Relaxed structures from a DFT study of B on Si's site next to interstitial H in Si (Fd-3m)

They can include metastable forms, forms that only their symmetry keeps from distorting, and reference structures, such as a clean host or a free molecule. Many lattices were held, and may come from another functional. Learned potentials proposed many of the starting structures, and made any amorphous part.

A supercell with the defect (1 B, 1 H and 215 Si atoms), relaxed in r2SCAN:
217
Lattice="16.3327 0 0 0 0 16.3327 0 -16.3327 0" pbc="T T T"
Si 0.68 -15.653 0.685
Si 11.57 -15.655 0.678
Si 6.133 -15.65 0.69
Si 3.407 -12.925 0.691
Si 8.851 -12.93 0.684
Si 14.291 -12.935 0.68
Si 0.683 -10.199 0.69
Si 6.127 -10.206 0.683
Si 11.572 -10.208 0.681
Si 3.403 -7.481 0.684
Si 8.848 -7.485 0.68
Si 14.293 -7.48 0.671
Si 0.678 -4.762 0.678
Si 6.125 -4.761 0.681
Si 11.571 -4.761 0.674
Si 3.398 -2.042 0.68
Si 8.853 -2.039 0.671
Si 14.289 -2.043 0.679
Si 4.767 -14.292 2.049
Si 10.212 -14.293 2.044
Si 15.651 -14.292 2.045
Si 2.041 -11.566 2.049
Si 7.488 -11.569 2.043
Si 12.931 -11.572 2.042
Si 4.764 -8.845 2.043
Si 10.209 -8.848 2.04
Si 15.65 -8.841 2.047
Si 2.039 -6.121 2.044
Si 7.485 -6.124 2.04
Si 12.93 -6.126 2.036
Si 4.76 -3.401 2.042
Si 10.207 -3.403 2.036
Si 15.651 -3.402 2.041
Si 2.041 -0.682 2.045
Si 7.492 -0.683 2.047
Si 12.93 -0.681 2.041
Si 3.401 -15.653 3.408
Si 8.853 -15.655 3.409
Si 14.291 -15.656 3.406
Si 0.679 -12.932 3.408
Si 6.128 -12.93 3.408
Si 11.573 -12.934 3.407
Si 3.403 -10.205 3.408
Si 8.848 -10.209 3.404
Si 14.293 -10.218 3.409
Si 0.678 -7.479 3.41
Si 6.124 -7.485 3.404
Si 11.569 -7.488 3.401
Si 3.399 -4.76 3.407
Si 8.844 -4.763 3.401
Si 14.289 -4.767 3.399
Si 0.677 -2.042 3.406
Si 6.114 -2.039 3.409
Si 11.566 -2.044 3.399
Si 2.038 -14.295 4.767
Si 7.489 -14.293 4.767
Si 12.933 -14.295 4.771
Si 4.764 -11.568 4.767
Si 10.209 -11.572 4.764
Si 15.649 -11.586 4.781
Si 12.93 -8.853 4.762
Si 2.039 -8.844 4.767
Si 7.485 -8.848 4.764
Si 4.761 -6.124 4.764
Si 10.205 -6.127 4.761
Si 15.65 -6.117 4.771
Si 2.037 -3.4 4.771
Si 7.48 -3.403 4.762
Si 12.925 -3.408 4.756
Si 4.746 -0.683 4.781
Si 10.215 -0.683 4.771
Si 15.649 -0.684 4.77
Si 0.678 -15.655 6.132
Si 6.122 -15.655 6.126
Si 11.58 -15.658 6.136
Si 3.4 -12.933 6.124
Si 8.851 -12.934 6.13
Si 0.678 -10.21 6.126
Si 6.125 -10.208 6.128
Si 11.571 -10.215 6.127
Si 3.399 -7.482 6.13
Si 8.844 -7.488 6.126
Si 14.289 -7.49 6.122
Si 0.674 -4.752 6.137
Si 6.118 -4.762 6.127
Si 11.565 -4.768 6.121
Si 14.28 -2.052 6.121
Si 8.842 -2.044 6.122
Si 14.297 -12.961 6.156
Si 3.371 -2.036 6.156
Si 15.636 -14.354 7.531
Si 4.76 -14.294 7.485
Si 10.216 -14.295 7.489
Si 2.038 -11.573 7.485
Si 7.487 -11.572 7.487
Si 12.933 -11.579 7.489
Si 10.207 -8.852 7.485
Si 4.761 -8.846 7.487
Si 15.652 -8.847 7.486
Si 2.037 -6.117 7.489
Si 7.481 -6.126 7.485
Si 12.925 -6.132 7.48
Si 4.754 -3.4 7.489
Si 10.2 -3.408 7.48
Si 15.643 -3.39 7.498
Si 1.979 -0.696 7.531
Si 7.486 -0.681 7.486
Si 12.942 -0.69 7.497
Si 3.399 -15.669 8.839
Si 8.85 -15.656 8.847
Si 0.664 -12.935 8.839
Si 6.124 -12.934 8.847
Si 3.398 -10.209 8.847
Si 8.853 -10.218 8.849
Si 14.29 -10.21 8.846
Si 0.677 -7.483 8.847
Si 6.115 -7.479 8.85
Si 11.566 -7.49 8.845
Si 8.843 -4.766 8.845
Si 14.281 -4.769 8.837
Si 11.564 -2.052 8.836
Si 6.122 -2.043 8.846
Si 14.378 -15.814 8.936
Si 11.6 -12.962 8.854
Si 3.371 -4.733 8.854
Si 0.52 -1.955 8.936
B 15.465 -0.868 10.021
Si 12.976 -14.354 10.194
Si 2.081 -14.252 10.181
Si 7.49 -14.292 10.206
Si 4.775 -11.558 10.205
Si 10.225 -11.586 10.205
Si 15.654 -11.568 10.209
Si 2.041 -8.843 10.206
Si 7.492 -8.841 10.205
Si 12.931 -8.847 10.207
Si 4.747 -6.107 10.205
Si 10.215 -6.117 10.204
Si 15.649 -6.119 10.204
Si 1.979 -3.357 10.194
Si 7.486 -3.402 10.207
Si 12.941 -3.391 10.197
Si 4.765 -0.679 10.209
Si 10.214 -0.684 10.204
H 16.228 -0.102 10.812
Si 14.378 -1.955 11.408
Si 6.129 -15.653 11.569
Si 11.574 -15.654 11.568
Si 3.422 -12.911 11.583
Si 8.851 -12.932 11.568
Si 14.284 -12.935 11.554
Si 0.68 -10.204 11.569
Si 6.132 -10.2 11.572
Si 11.57 -10.211 11.567
Si 3.401 -7.482 11.568
Si 8.853 -7.48 11.567
Si 14.291 -7.483 11.566
Si 0.679 -4.758 11.568
Si 6.122 -4.762 11.567
Si 11.58 -4.753 11.563
Si 3.398 -2.049 11.554
Si 8.85 -2.042 11.566
Si 0.836 -15.497 11.722
Si 4.777 -14.287 12.934
Si 10.211 -14.294 12.926
Si 2.045 -11.556 12.934
Si 7.493 -11.566 12.929
Si 12.93 -11.574 12.926
Si 4.767 -8.84 12.929
Si 10.212 -8.844 12.927
Si 15.651 -8.843 12.929
Si 2.038 -6.122 12.927
Si 7.488 -6.121 12.927
Si 12.933 -6.117 12.925
Si 4.759 -3.402 12.926
Si 10.215 -3.399 12.925
Si 15.637 -3.357 12.866
Si 7.49 -0.681 12.929
Si 12.976 -0.695 12.866
Si 15.63 -14.252 12.97
Si 2.081 -0.703 12.97
Si 8.851 -15.653 14.29
Si 14.284 -15.669 14.287
Si 3.424 -15.638 14.313
Si 0.695 -12.909 14.313
Si 6.134 -12.925 14.296
Si 11.568 -12.933 14.289
Si 3.407 -10.199 14.296
Si 8.852 -10.205 14.292
Si 14.291 -10.21 14.287
Si 0.679 -7.482 14.29
Si 6.128 -7.481 14.292
Si 11.573 -7.482 14.288
Si 3.4 -4.764 14.289
Si 8.851 -4.76 14.288
Si 14.298 -4.734 14.26
Si 0.663 -2.049 14.287
Si 6.123 -2.041 14.287
Si 11.599 -2.035 14.26
Si 12.93 -14.295 15.647
Si 12.931 -8.846 15.648
Si 10.209 -6.124 15.649
Si 15.65 -6.108 15.635
Si 2.038 -3.403 15.647
Si 7.487 -3.401 15.648
Si 12.933 -3.4 15.641
Si 10.225 -0.683 15.634
Si 2.046 -14.287 15.666
Si 7.493 -14.292 15.655
Si 4.767 -11.566 15.655
Si 10.212 -11.568 15.652
Si 15.65 -11.557 15.664
Si 2.041 -8.84 15.655
Si 7.488 -8.845 15.652
Si 4.764 -6.121 15.652
Si 4.775 -0.682 15.664
Si 15.653 -0.679 15.654
